Relaxed structures from a DFT study of these cases:
- (cyclopentadienyl)tris(dimethylamido)hafnium adsorbed on a full inhibitor layer of benzenethiol (bound by PhSH → C6H5* + S* + ½ H2; 1.9 per nm²) on bare Ru(0001)
- the reaction [S]* + HfCp(NMe2)3 → NMe2* + [S]Hf(C5H5)(NMe2)2* (HfCp(NMe2)3 = (cyclopentadienyl)tris(dimethylamido)hafnium) at a full inhibitor layer of benzenethiol (bound by PhSH → C6H5* + S* + ½ H2; 1.9 per nm²) on bare Ru(0001)
- the reaction HfCp(NMe2)3 → Hf(C5H5)(NMe2)2* + NMe2* (HfCp(NMe2)3 = (cyclopentadienyl)tris(dimethylamido)hafnium) at a full inhibitor layer of benzenethiol (bound by PhSH → C6H5* + S* + ½ H2; 1.9 per nm²) on bare Ru(0001)
- the reaction HfCp(NMe2)3 → C11H22HfN3* + H* (by C-H scission; HfCp(NMe2)3 = (cyclopentadienyl)tris(dimethylamido)hafnium) at a full inhibitor layer of benzenethiol (bound by PhSH → C6H5* + S* + ½ H2; 1.9 per nm²) on bare Ru(0001)
- (cyclopentadienyl)tris(dimethylamido)hafnium adsorbed on a full inhibitor layer of benzenethiol (bound by PhSH → C6H5* + S* + ½ H2; 1.9 per nm²), less one molecule per cell, on bare Ru(0001)
- the reaction HfCp(NMe2)3 → C11H22HfN3* + H* (by C-H scission; HfCp(NMe2)3 = (cyclopentadienyl)tris(dimethylamido)hafnium) at a full inhibitor layer of benzenethiol (bound by PhSH → C6H5* + S* + ½ H2; 1.9 per nm²), less one molecule per cell, on bare Ru(0001)

They can include metastable forms and reference structures, such as a clean host or a free molecule. Learned potentials proposed many of the starting structures, and made any amorphous part.

A slab (C29H38HfN3Ru100S3), relaxed in r2SCAN+rVV10 with the first 50 atoms held:
174
Lattice="13.485 0 0 -6.7425 11.6784 0 0 0 30" pbc="T T F"
Ru 0 1.557 6
Ru 2.697 1.557 6
Ru 5.394 1.557 6
Ru 8.091 1.557 6
Ru 10.788 1.557 6
Ru -1.349 3.893 6
Ru 1.348 3.893 6
Ru 4.045 3.893 6
Ru 6.742 3.893 6
Ru 9.439 3.893 6
Ru -2.697 6.229 6
Ru 0 6.229 6
Ru 2.697 6.229 6
Ru 5.394 6.229 6
Ru 8.091 6.229 6
Ru -4.046 8.564 6
Ru -1.349 8.564 6
Ru 1.348 8.564 6
Ru 4.045 8.564 6
Ru 6.742 8.564 6
Ru -5.394 10.9 6
Ru -2.697 10.9 6
Ru 0 10.9 6
Ru 2.697 10.9 6
Ru 5.394 10.9 6
Ru 1.348 0.779 8.126
Ru 4.045 0.779 8.126
Ru 6.742 0.779 8.126
Ru 9.439 0.779 8.126
Ru 12.136 0.779 8.126
Ru 0 3.114 8.126
Ru 2.697 3.114 8.126
Ru 5.394 3.114 8.126
Ru 8.091 3.114 8.126
Ru 10.788 3.114 8.126
Ru -1.349 5.45 8.126
Ru 1.348 5.45 8.126
Ru 4.045 5.45 8.126
Ru 6.742 5.45 8.126
Ru 9.439 5.45 8.126
Ru -2.697 7.786 8.126
Ru 0 7.786 8.126
Ru 2.697 7.786 8.126
Ru 5.394 7.786 8.126
Ru 8.091 7.786 8.126
Ru -4.046 10.121 8.126
Ru -1.349 10.121 8.126
Ru 1.348 10.121 8.126
Ru 4.045 10.121 8.126
Ru 6.742 10.121 8.126
Ru 10.787 1.55 10.218
Ru -0.008 1.568 10.23
Ru 2.694 1.561 10.22
Ru 5.394 1.567 10.236
Ru 8.094 1.56 10.237
Ru 6.741 3.89 10.234
Ru 9.432 3.894 10.234
Ru -2.706 6.229 10.247
Ru 0.014 6.221 10.232
Ru 2.685 6.231 10.248
Ru 8.09 6.231 10.233
Ru 1.348 8.549 10.245
Ru 4.03 8.55 10.237
Ru -1.341 8.568 10.241
Ru 6.745 8.571 10.242
Ru -0.007 10.897 10.23
Ru 2.701 10.894 10.24
Ru 5.408 10.897 10.235
Ru -1.351 3.906 10.252
Ru 1.354 3.89 10.251
Ru 4.043 3.872 10.263
Ru 5.39 6.226 10.25
Ru -4.045 8.567 10.252
Ru -5.393 10.883 10.278
Ru -2.707 10.89 10.271
Ru 1.282 0.778 12.298
Ru 4.071 0.79 12.333
Ru 6.762 0.763 12.301
Ru 9.448 0.787 12.313
Ru 12.117 0.8 12.294
Ru 0.002 3.119 12.277
Ru 5.422 3.121 12.334
Ru 8.091 3.118 12.327
Ru 10.779 3.094 12.288
Ru -1.323 5.413 12.324
Ru 4.017 5.434 12.273
Ru 6.776 5.439 12.292
Ru 1.389 5.458 12.296
Ru -0.001 7.74 12.347
Ru 8.078 7.801 12.278
Ru -1.309 10.125 12.336
Ru 1.362 10.13 12.29
Ru 4.033 10.108 12.295
Ru 2.693 3.109 12.354
Ru 9.446 5.435 12.362
Ru 5.423 7.696 12.365
Ru 2.655 7.755 12.397
Ru -2.728 7.853 12.351
Ru 6.705 10.074 12.369
Ru -4.065 10.165 12.408
C -2.915 6.027 13.975
C 3.819 8.294 13.994
S 0.111 10.928 14.049
C -4.126 11.519 14.031
S 10.789 1.612 14.058
S 6.764 3.95 14.061
C 1.389 0.562 14.38
C 1.416 1.993 14.448
C -1.697 5.344 14.415
C -3.041 7.41 14.422
C 4.887 7.397 14.404
C 3.965 9.692 14.404
C 3.836 0.522 14.45
C 2.657 2.713 14.533
C -0.513 6.127 14.539
C -0.552 7.563 14.52
C 6.209 7.927 14.493
C 6.426 9.365 14.549
C 3.851 1.929 14.619
C -1.862 8.179 14.571
C 5.279 10.198 14.626
H 0.498 2.51 14.735
H 4.685 6.368 14.698
H 0.522 0.05 14.767
H -1.732 4.323 14.781
H 7.011 7.266 14.819
H -3.989 7.793 14.786
H 3.113 10.244 14.787
H -2.066 11.63 14.823
H 0.41 5.646 14.86
H 0.284 8.105 14.949
H 4.754 2.396 14.994
H 2.654 3.71 14.961
H -1.941 9.191 14.95
H 7.362 9.71 14.978
H 5.374 11.204 15.014
H 9.065 4.643 15.609
H 8.561 0.617 15.838
H 8.215 2.34 15.883
H -0.657 1.49 16.393
C 8.202 1.432 16.486
H 0.033 3.869 16.527
H 7.153 1.197 16.735
C 9.073 4.894 16.662
H -2.456 5.929 16.898
C 10.116 5.568 17.345
C 12.451 1.598 17.423
H 7.138 4.078 17.393
H 11.638 0.879 17.546
C -0.39 3.877 17.547
C 8.059 4.602 17.602
N 9.023 1.554 17.67
N -1.489 2.953 17.681
H 2.737 11.169 17.746
H -0.696 4.899 17.772
H -0.215 1.312 18.102
H 0.438 3.618 18.226
Hf 10.058 3.202 18.305
C 9.05 0.287 18.377
C 9.747 5.692 18.703
H 1.293 11.637 18.651
C 8.476 5.089 18.865
H 9.646 0.358 19.288
H -3.15 6.146 19.487
H 7.925 5.014 19.79
N 10.318 2.717 20.267
H -1.079 2.76 20.374
H 8.236 2.545 20.525
C 11.543 2.66 21.033
C 9.157 2.557 21.118
H 11.632 1.705 21.573
H 9.196 1.606 21.67
H -1.891 3.46 21.789
H 9.069 3.363 21.863

A slab (C29H38HfN3Ru100S3), relaxed in r2SCAN+rVV10 with the first 50 atoms held:
174
Lattice="13.485 0 0 -6.7425 11.6784 0 0 0 30" pbc="T T F"
Ru 0 1.557 6
Ru 2.697 1.557 6
Ru 5.394 1.557 6
Ru 8.091 1.557 6
Ru 10.788 1.557 6
Ru -1.349 3.893 6
Ru 1.348 3.893 6
Ru 4.045 3.893 6
Ru 6.742 3.893 6
Ru 9.439 3.893 6
Ru -2.697 6.229 6
Ru 0 6.229 6
Ru 2.697 6.229 6
Ru 5.394 6.229 6
Ru 8.091 6.229 6
Ru -4.046 8.564 6
Ru -1.349 8.564 6
Ru 1.348 8.564 6
Ru 4.045 8.564 6
Ru 6.742 8.564 6
Ru -5.394 10.9 6
Ru -2.697 10.9 6
Ru 0 10.9 6
Ru 2.697 10.9 6
Ru 5.394 10.9 6
Ru 1.348 0.779 8.126
Ru 4.045 0.779 8.126
Ru 6.742 0.779 8.126
Ru 9.439 0.779 8.126
Ru 12.136 0.779 8.126
Ru 0 3.114 8.126
Ru 2.697 3.114 8.126
Ru 5.394 3.114 8.126
Ru 8.091 3.114 8.126
Ru 10.788 3.114 8.126
Ru -1.349 5.45 8.126
Ru 1.348 5.45 8.126
Ru 4.045 5.45 8.126
Ru 6.742 5.45 8.126
Ru 9.439 5.45 8.126
Ru -2.697 7.786 8.126
Ru 0 7.786 8.126
Ru 2.697 7.786 8.126
Ru 5.394 7.786 8.126
Ru 8.091 7.786 8.126
Ru -4.046 10.121 8.126
Ru -1.349 10.121 8.126
Ru 1.348 10.121 8.126
Ru 4.045 10.121 8.126
Ru 6.742 10.121 8.126
Ru 10.787 1.55 10.217
Ru -0.008 1.568 10.23
Ru 2.693 1.56 10.219
Ru 5.394 1.567 10.236
Ru 8.093 1.56 10.235
Ru 6.742 3.891 10.234
Ru 9.433 3.895 10.234
Ru -2.706 6.229 10.248
Ru 0.014 6.221 10.232
Ru 2.684 6.231 10.249
Ru 8.089 6.23 10.233
Ru 1.348 8.548 10.244
Ru 4.03 8.549 10.237
Ru -1.34 8.568 10.241
Ru 6.746 8.57 10.241
Ru -0.008 10.897 10.231
Ru 2.701 10.893 10.238
Ru 5.408 10.898 10.234
Ru -1.35 3.906 10.252
Ru 1.354 3.891 10.25
Ru 4.043 3.872 10.263
Ru 5.389 6.225 10.251
Ru -4.046 8.567 10.252
Ru -5.392 10.884 10.277
Ru -2.707 10.888 10.273
Ru 1.282 0.778 12.294
Ru 4.07 0.79 12.334
Ru 6.764 0.763 12.3
Ru 9.445 0.785 12.308
Ru 12.118 0.801 12.295
Ru 0.004 3.119 12.278
Ru 5.422 3.121 12.333
Ru 8.094 3.116 12.326
Ru 10.778 3.096 12.286
Ru -1.321 5.412 12.328
Ru 4.018 5.433 12.273
Ru 6.777 5.438 12.294
Ru 1.389 5.46 12.297
Ru 0.001 7.74 12.346
Ru 8.079 7.801 12.278
Ru -1.307 10.126 12.339
Ru 1.363 10.13 12.29
Ru 4.033 10.107 12.293
Ru 2.694 3.109 12.352
Ru 9.447 5.436 12.362
Ru 5.425 7.695 12.365
Ru 2.655 7.755 12.398
Ru -2.727 7.856 12.35
Ru 6.705 10.073 12.37
Ru -4.067 10.166 12.411
S 10.775 1.612 14.048
C -2.915 6.028 13.975
C 3.822 8.293 13.995
C -4.132 11.524 14.03
S 6.771 3.939 14.06
S 0.121 10.937 14.053
C 3.836 0.519 14.448
C 1.388 0.578 14.379
C -1.702 5.34 14.422
C -3.036 7.412 14.42
C 4.892 7.399 14.405
C 3.967 9.693 14.398
C 1.426 2.008 14.452
C 2.671 2.719 14.527
C -0.516 6.117 14.548
C -0.548 7.553 14.518
C 6.214 7.931 14.491
C 6.43 9.37 14.541
C 3.862 1.928 14.609
C -1.854 8.176 14.57
C 5.282 10.203 14.612
H 0.513 2.531 14.746
H 4.693 6.371 14.701
H 0.517 0.072 14.764
H -1.742 4.318 14.784
H 7.016 7.271 14.817
H -3.982 7.796 14.787
H 3.116 10.244 14.786
H -2.073 11.622 14.827
H 2.678 3.719 14.949
H 0.405 5.632 14.87
H 0.293 8.093 14.942
H -1.928 9.189 14.947
H 4.768 2.389 14.984
H 7.363 9.716 14.974
H 5.377 11.21 14.996
H 9.139 4.617 15.569
H 8.486 2.147 15.942
H 8.684 0.423 16.236
H -0.829 1.52 16.251
H -0.113 3.853 16.648
C 9.028 4.925 16.601
H 7.188 1.228 16.728
C 8.282 1.354 16.665
H -2.564 6.037 16.988
H 11.321 0.855 17.206
C 12.175 1.533 17.243
H 7.045 4.092 17.158
C 7.921 4.658 17.437
C 9.972 5.672 17.354
N 11.757 2.868 17.611
C -0.588 3.756 17.641
H -0.571 1.128 17.956
N 8.866 1.637 17.96
H -0.869 4.759 17.97
H 0.193 3.39 18.327
Hf 9.891 3.352 18.349
H 2.249 11.294 18.556
C 8.184 5.221 18.706
C 9.45 5.855 18.653
C 8.571 0.574 18.897
H 7.486 0.425 19.008
H -3.546 6.368 19.467
H 7.53 5.171 19.564
H 8.982 0.797 19.882
H 11.524 1.655 19.973
N 10.211 3.266 20.366
C 11.153 2.249 20.811
H 9.04 4.797 21.207
H -1.462 2.7 21.313
H 10.686 1.559 21.529
C 9.737 4.017 21.506
H 10.569 4.493 22.048
H 9.221 3.365 22.227

A slab (C29H38HfN3Ru100S3), relaxed in r2SCAN+rVV10 with the first 50 atoms held:
174
Lattice="13.485 0 0 -6.7425 11.6784 0 0 0 30" pbc="T T F"
Ru 0 1.557 6
Ru 2.697 1.557 6
Ru 5.394 1.557 6
Ru 8.091 1.557 6
Ru 10.788 1.557 6
Ru -1.349 3.893 6
Ru 1.348 3.893 6
Ru 4.045 3.893 6
Ru 6.742 3.893 6
Ru 9.439 3.893 6
Ru -2.697 6.229 6
Ru 0 6.229 6
Ru 2.697 6.229 6
Ru 5.394 6.229 6
Ru 8.091 6.229 6
Ru -4.046 8.564 6
Ru -1.349 8.564 6
Ru 1.348 8.564 6
Ru 4.045 8.564 6
Ru 6.742 8.564 6
Ru -5.394 10.9 6
Ru -2.697 10.9 6
Ru 0 10.9 6
Ru 2.697 10.9 6
Ru 5.394 10.9 6
Ru 1.348 0.779 8.126
Ru 4.045 0.779 8.126
Ru 6.742 0.779 8.126
Ru 9.439 0.779 8.126
Ru 12.136 0.779 8.126
Ru 0 3.114 8.126
Ru 2.697 3.114 8.126
Ru 5.394 3.114 8.126
Ru 8.091 3.114 8.126
Ru 10.788 3.114 8.126
Ru -1.349 5.45 8.126
Ru 1.348 5.45 8.126
Ru 4.045 5.45 8.126
Ru 6.742 5.45 8.126
Ru 9.439 5.45 8.126
Ru -2.697 7.786 8.126
Ru 0 7.786 8.126
Ru 2.697 7.786 8.126
Ru 5.394 7.786 8.126
Ru 8.091 7.786 8.126
Ru -4.046 10.121 8.126
Ru -1.349 10.121 8.126
Ru 1.348 10.121 8.126
Ru 4.045 10.121 8.126
Ru 6.742 10.121 8.126
Ru -0.01 1.559 10.235
Ru 8.083 1.564 10.241
Ru 10.795 1.562 10.222
Ru 1.345 3.895 10.227
Ru 4.043 3.886 10.246
Ru 6.74 3.9 10.231
Ru 9.431 3.882 10.211
Ru -2.709 6.233 10.235
Ru 0.001 6.219 10.245
Ru 2.677 6.243 10.244
Ru -4.049 8.549 10.224
Ru -1.355 8.583 10.249
Ru -5.38 10.9 10.245
Ru -0.003 10.906 10.226
Ru 2.708 10.896 10.245
Ru 2.691 1.563 10.253
Ru 5.39 1.566 10.255
Ru -1.347 3.9 10.26
Ru 5.386 6.248 10.276
Ru 8.088 6.228 10.257
Ru 1.373 8.548 10.252
Ru 4.036 8.555 10.255
Ru 6.742 8.568 10.292
Ru -2.705 10.9 10.251
Ru 5.397 10.908 10.26
Ru 0 7.801 12.248
Ru 1.299 0.797 12.341
Ru 4.019 0.825 12.333
Ru 6.751 0.759 12.323
Ru 9.441 0.807 12.304
Ru 12.112 0.808 12.318
Ru 0.032 3.125 12.296
Ru 2.698 3.128 12.282
Ru 5.385 3.115 12.331
Ru 8.072 3.137 12.328
Ru 10.766 3.155 12.325
Ru -1.38 5.436 12.298
Ru 4.038 5.426 12.28
Ru 6.729 5.453 12.32
Ru 9.452 5.47 12.326
Ru -2.651 7.804 12.324
Ru 8.102 7.799 12.339
Ru -4.011 10.144 12.313
Ru -1.331 10.132 12.317
Ru 4.044 10.13 12.332
Ru 1.343 10.153 12.287
Ru 6.775 10.158 12.298
Ru 1.336 5.515 12.376
Ru 5.428 7.792 12.351
Ru 2.712 7.771 12.582
H 0.016 4.632 13.333
S 10.756 1.621 14.048
C 9.676 6.58 14.023
C -4.212 11.267 14.002
S 6.716 3.903 14.068
C 3.946 8.576 14.062
S 0.038 10.867 14.071
H 2.131 7.465 14.21
H -1.67 6.131 14.324
C 1.512 6.41 14.278
H 7.151 10.718 14.322
H 3.882 5.218 14.385
C -2.454 6.914 14.379
C -5.58 11.539 14.37
H 2.711 3.877 14.513
H 5.031 6.72 14.539
H 2.774 10.384 14.477
H 4.574 0.026 14.647
H 0.551 6.857 14.601
C 3.539 0.351 14.68
H 7.628 6.934 14.66
C 8.646 7.314 14.697
C 4.956 7.786 14.723
C 3.71 9.866 14.657
C 3.097 4.771 15.049
C 0.847 0.941 15.232
C -2.17 8.03 15.2
N 2.061 5.697 15.363
H -1.138 8.284 15.41
H -0.195 1.139 15.465
H -1.708 4.238 15.547
C 3.194 1.359 15.587
C -4.519 8.359 15.573
H 0.011 3.903 15.735
C 4.515 10.362 15.691
C 1.862 1.683 15.827
C 5.694 8.287 15.795
C -3.202 8.749 15.784
H 3.629 4.424 15.937
H 3.989 1.897 16.094
H 8.17 8.895 16.076
H 1.196 8.971 16.052
H 4.278 11.336 16.104
C -0.908 4.12 16.291
H 6.375 7.618 16.31
C 5.519 9.589 16.251
H -2.979 9.607 16.407
H 1.617 2.504 16.49
H -1.16 3.234 16.895
H -2.811 5.814 16.988
C 1.237 8.508 17.03
N -0.763 5.312 17.123
H 6.097 9.963 17.089
Hf 1.15 5.971 17.246
H 3.417 8.149 17.304
H -0.899 8.439 17.65
C -2.031 5.637 17.742
C 2.412 8.081 17.697
C 0.137 8.239 17.874
H 3.913 5.364 18.063
H 3.959 3.613 18.29
N 2.021 4.458 18.292
H -2.378 4.809 18.376
H -1.949 6.528 18.364
C 3.437 4.532 18.593
H 1.844 2.424 18.837
H 0.322 3.337 18.795
C 1.382 3.4 19.046
C 2.034 7.553 18.955
C 0.625 7.644 19.061
H 3.622 4.674 19.669
H 2.699 7.142 19.699
H 0.029 7.309 19.897
H 1.466 3.57 20.13

A slab (C29H38HfN3Ru100S3), relaxed in r2SCAN+rVV10 with the first 50 atoms held:
174
Lattice="13.485 0 0 -6.7425 11.6784 0 0 0 30" pbc="T T F"
Ru 0 1.557 6
Ru 2.697 1.557 6
Ru 5.394 1.557 6
Ru 8.091 1.557 6
Ru 10.788 1.557 6
Ru -1.349 3.893 6
Ru 1.348 3.893 6
Ru 4.045 3.893 6
Ru 6.742 3.893 6
Ru 9.439 3.893 6
Ru -2.697 6.229 6
Ru 0 6.229 6
Ru 2.697 6.229 6
Ru 5.394 6.229 6
Ru 8.091 6.229 6
Ru -4.046 8.564 6
Ru -1.349 8.564 6
Ru 1.348 8.564 6
Ru 4.045 8.564 6
Ru 6.742 8.564 6
Ru -5.394 10.9 6
Ru -2.697 10.9 6
Ru 0 10.9 6
Ru 2.697 10.9 6
Ru 5.394 10.9 6
Ru 1.348 0.779 8.126
Ru 4.045 0.779 8.126
Ru 6.742 0.779 8.126
Ru 9.439 0.779 8.126
Ru 12.136 0.779 8.126
Ru 0 3.114 8.126
Ru 2.697 3.114 8.126
Ru 5.394 3.114 8.126
Ru 8.091 3.114 8.126
Ru 10.788 3.114 8.126
Ru -1.349 5.45 8.126
Ru 1.348 5.45 8.126
Ru 4.045 5.45 8.126
Ru 6.742 5.45 8.126
Ru 9.439 5.45 8.126
Ru -2.697 7.786 8.126
Ru 0 7.786 8.126
Ru 2.697 7.786 8.126
Ru 5.394 7.786 8.126
Ru 8.091 7.786 8.126
Ru -4.046 10.121 8.126
Ru -1.349 10.121 8.126
Ru 1.348 10.121 8.126
Ru 4.045 10.121 8.126
Ru 6.742 10.121 8.126
Ru -0.009 1.568 10.224
Ru 2.689 1.566 10.225
Ru 5.395 1.571 10.239
Ru 8.086 1.562 10.24
Ru 10.79 1.561 10.22
Ru 6.746 3.901 10.242
Ru 9.437 3.885 10.22
Ru -2.705 6.233 10.246
Ru 2.691 6.229 10.231
Ru -4.047 8.557 10.237
Ru -1.349 8.577 10.243
Ru 1.354 8.551 10.231
Ru -5.382 10.886 10.249
Ru -0.005 10.907 10.22
Ru 2.706 10.9 10.241
Ru -1.352 3.903 10.27
Ru 1.363 3.893 10.268
Ru 4.041 3.89 10.253
Ru 0.004 6.222 10.254
Ru 5.396 6.241 10.257
Ru 8.097 6.23 10.26
Ru 4.038 8.55 10.251
Ru 6.741 8.567 10.286
Ru -2.709 10.893 10.255
Ru 5.405 10.901 10.251
Ru 1.269 0.791 12.348
Ru 4.055 0.792 12.296
Ru 6.755 0.757 12.32
Ru 9.437 0.8 12.301
Ru 12.108 0.785 12.301
Ru 0.003 3.126 12.302
Ru 5.414 3.132 12.33
Ru 8.081 3.137 12.329
Ru 10.768 3.143 12.338
Ru -1.346 5.439 12.296
Ru 4.007 5.444 12.274
Ru 6.734 5.455 12.313
Ru -2.65 7.817 12.322
Ru 0.041 7.771 12.269
Ru 5.404 7.78 12.342
Ru 8.102 7.817 12.343
Ru -1.319 10.122 12.32
Ru 1.346 10.134 12.274
Ru 4.058 10.109 12.327
Ru 6.742 10.137 12.293
Ru 2.7 3.103 12.391
Ru 1.369 5.492 12.352
Ru 9.484 5.484 12.353
Ru 2.698 7.789 12.364
Ru -4.021 10.153 12.373
H 0.011 4.665 13.367
S 10.764 1.562 14.05
C -3.837 6.662 14.04
C -4.107 11.44 13.998
S 6.753 3.935 14.076
C 3.741 8.395 14.051
S 0.052 10.854 14.064
C 1.306 0.213 14.378
C 3.747 0.621 14.408
H -1.682 6.431 14.367
H 2.725 10.298 14.45
C 1.077 1.623 14.463
C 2.195 2.547 14.541
H 4.753 6.489 14.459
C -2.537 7.103 14.487
C 3.504 2.016 14.625
H 7.551 6.889 14.588
C 3.612 9.701 14.642
C 8.541 7.333 14.662
C 4.732 7.557 14.675
H -6.211 11.181 14.675
H 4.658 0.182 14.795
H 0.098 1.973 14.779
H 1.98 3.527 14.938
H 1.778 7.008 14.924
H 4.312 2.635 14.998
H 3.37 5.045 15.283
H -2.29 4.712 15.373
C 1.098 6.327 15.432
H 0.031 6.509 15.378
C -2.37 8.203 15.352
C -4.748 8.411 15.535
H -1.368 8.51 15.635
C 4.446 10.138 15.678
H -0.955 3.636 15.753
C 5.494 7.989 15.763
C -3.475 8.872 15.852
H 7.873 8.9 15.965
H 4.295 11.137 16.075
C -1.875 4.082 16.166
N 1.53 5.395 16.24
C 5.386 9.29 16.243
H 10.902 3.263 16.334
C 2.982 5.23 16.295
H 6.154 7.28 16.251
H -3.348 9.738 16.491
H 3.465 6.131 16.68
H -0.204 0.724 16.8
H 3.246 4.379 16.923
H -3.24 6.134 17.139
H 5.983 9.618 17.087
H 2.187 1.217 17.157
H 12.064 1.838 17.438
N -1.605 4.836 17.388
C -0.431 1.42 17.62
N 0.575 2.46 17.717
Hf 0.308 4.475 17.819
C -2.808 5.462 17.89
C 1.874 1.87 17.984
H 2.649 2.633 18.098
H 9.916 4.707 18.129
H -0.477 0.83 18.548
H 1.992 7.086 18.611
H -2.599 6.04 18.789
H 1.863 1.266 18.905
C 1.432 6.328 19.138
H -0.605 7.204 19.231
H 2.957 4.741 19.497
C 0.065 6.393 19.471
C 1.938 5.085 19.595
C -0.283 5.187 20.132
C 0.879 4.383 20.22
H -1.262 4.924 20.503
H 0.943 3.403 20.667

A slab (C18H15Ru100S3), relaxed in r2SCAN+rVV10 with the first 50 atoms held:
136
Lattice="13.485 0 0 -6.7425 11.6784 0 0 0 22.5" pbc="T T F"
Ru 0 1.557 6
Ru 2.697 1.557 6
Ru 5.394 1.557 6
Ru 8.091 1.557 6
Ru 10.788 1.557 6
Ru -1.349 3.893 6
Ru 1.348 3.893 6
Ru 4.045 3.893 6
Ru 6.742 3.893 6
Ru 9.439 3.893 6
Ru -2.697 6.229 6
Ru 0 6.229 6
Ru 2.697 6.229 6
Ru 5.394 6.229 6
Ru 8.091 6.229 6
Ru -4.046 8.564 6
Ru -1.349 8.564 6
Ru 1.348 8.564 6
Ru 4.045 8.564 6
Ru 6.742 8.564 6
Ru -5.394 10.9 6
Ru -2.697 10.9 6
Ru 0 10.9 6
Ru 2.697 10.9 6
Ru 5.394 10.9 6
Ru 1.348 0.779 8.126
Ru 4.045 0.779 8.126
Ru 6.742 0.779 8.126
Ru 9.439 0.779 8.126
Ru 12.136 0.779 8.126
Ru 0 3.114 8.126
Ru 2.697 3.114 8.126
Ru 5.394 3.114 8.126
Ru 8.091 3.114 8.126
Ru 10.788 3.114 8.126
Ru -1.349 5.45 8.126
Ru 1.348 5.45 8.126
Ru 4.045 5.45 8.126
Ru 6.742 5.45 8.126
Ru 9.439 5.45 8.126
Ru -2.697 7.786 8.126
Ru 0 7.786 8.126
Ru 2.697 7.786 8.126
Ru 5.394 7.786 8.126
Ru 8.091 7.786 8.126
Ru -4.046 10.121 8.126
Ru -1.349 10.121 8.126
Ru 1.348 10.121 8.126
Ru 4.045 10.121 8.126
Ru 6.742 10.121 8.126
Ru -0.012 1.573 10.235
Ru 2.69 1.567 10.224
Ru 5.395 1.57 10.239
Ru 8.089 1.559 10.239
Ru 10.791 1.56 10.226
Ru 6.745 3.898 10.242
Ru 9.441 3.878 10.215
Ru -2.701 6.233 10.243
Ru 2.685 6.23 10.23
Ru -4.044 8.559 10.245
Ru -1.351 8.574 10.244
Ru 1.353 8.553 10.232
Ru -0.006 10.903 10.222
Ru 2.707 10.899 10.245
Ru -1.352 3.903 10.274
Ru 1.361 3.89 10.261
Ru 4.044 3.884 10.258
Ru 0.004 6.222 10.253
Ru 5.396 6.243 10.259
Ru 8.094 6.232 10.254
Ru 4.039 8.549 10.252
Ru 6.741 8.566 10.285
Ru -5.382 10.889 10.259
Ru -2.709 10.89 10.264
Ru 5.403 10.899 10.251
Ru 1.273 0.794 12.339
Ru 4.061 0.794 12.308
Ru 6.758 0.754 12.318
Ru 9.442 0.802 12.312
Ru 12.119 0.776 12.307
Ru 0.008 3.148 12.293
Ru 5.421 3.129 12.331
Ru 8.086 3.132 12.326
Ru 10.779 3.154 12.342
Ru -1.331 5.443 12.297
Ru 1.352 5.474 12.295
Ru 4.016 5.45 12.269
Ru 6.74 5.455 12.309
Ru 9.467 5.472 12.326
Ru -2.645 7.8 12.337
Ru 0.048 7.756 12.275
Ru 8.11 7.816 12.346
Ru -1.321 10.115 12.323
Ru 1.349 10.132 12.278
Ru 4.056 10.098 12.325
Ru 6.738 10.133 12.295
Ru 2.688 3.116 12.376
Ru 2.674 7.772 12.366
Ru 5.393 7.772 12.358
Ru -4.044 10.16 12.393
S 10.789 1.58 14.048
C 9.679 6.582 14.027
C 3.725 8.303 14.045
C -4.136 11.474 14.01
S 6.766 3.942 14.067
S 0.06 10.855 14.058
C 1.312 0.346 14.402
C 3.767 0.587 14.417
H -1.675 6.15 14.382
C 1.179 1.769 14.486
C 2.35 2.624 14.543
H 4.545 6.315 14.497
C -2.474 6.908 14.455
H 2.827 10.26 14.465
C 3.623 1.993 14.611
H 7.601 6.948 14.577
C 8.619 7.328 14.64
C 4.66 7.39 14.648
C 3.693 9.621 14.621
H -6.246 11.376 14.718
H 4.645 0.093 14.812
H 0.222 2.186 14.797
H 4.47 2.557 14.983
H 2.234 3.612 14.977
C -2.226 8 15.315
C -4.588 8.388 15.513
H -1.205 8.222 15.607
C 4.593 10.008 15.621
C 5.498 7.79 15.698
C -3.281 8.749 15.818
H 8.072 8.936 15.95
H 4.52 11.013 16.023
H 6.114 7.043 16.189
C 5.5 9.103 16.153
H -3.084 9.595 16.464
H 6.141 9.396 16.976
